Relaxed point defects in Y4AlSe3 (Pm-3m)

Each is one defect in a periodic cell, named by the atoms that it adds and removes. Nearby atoms may have rearranged, and its site needn't be the most stable one. Unless it was free, the lattice is the bulk crystal's, which may come from another functional.

One Se vacancy (Al6Se17Y24), relaxed in r2SCAN:
47
Lattice="-5.8316 -5.8316 5.8316 -11.6632 0 11.6632 -29.1579 0 11.6632" pbc="T T T"
Se -5.834 0 2.914
Y -8.738 -2.917 5.835
Y -11.663 0 5.832
Se -8.746 0 5.854
Al -14.579 -2.916 8.747
Y -20.416 0 8.744
Se -17.493 0 8.75
Y -14.568 0 8.732
Se -11.661 0 8.749
Y -11.659 -2.91 8.754
Se -23.327 -2.916 11.661
Y -20.42 -2.915 11.66
Se -17.495 -2.913 11.663
Y -14.569 -2.915 11.667
Y -29.128 0 11.662
Y -23.356 0 11.664
Se -20.429 0 11.668
Y -17.495 0 11.663
Se -14.561 0 11.658
Al -32.073 -2.922 14.588
Y -29.158 -2.916 14.579
Al -26.243 -2.909 14.57
Y -23.331 -2.91 14.573
Al -20.411 -2.916 14.579
Y -17.49 -2.922 14.585
Y -32.068 0 14.582
Se -29.158 0 14.575
Y -26.242 0 14.563
Se -23.329 0 14.577
Y -20.421 0 14.595
Se -34.989 -2.916 17.497
Y -32.074 -2.918 17.495
Se -29.159 -2.916 17.492
Y -26.252 -2.917 17.491
Se -23.326 -2.919 17.495
Y -34.983 0 17.501
Se -32.074 0 17.495
Y -29.164 0 17.488
Se -26.243 0 17.472
Al -37.904 -2.909 20.419
Y -34.989 -2.916 20.411
Al -32.075 -2.922 20.402
Y -29.162 -2.922 20.404
Y -37.905 0 20.427
Se -34.989 0 20.414
Se -40.82 -2.916 23.329
Y -37.905 -2.913 23.326
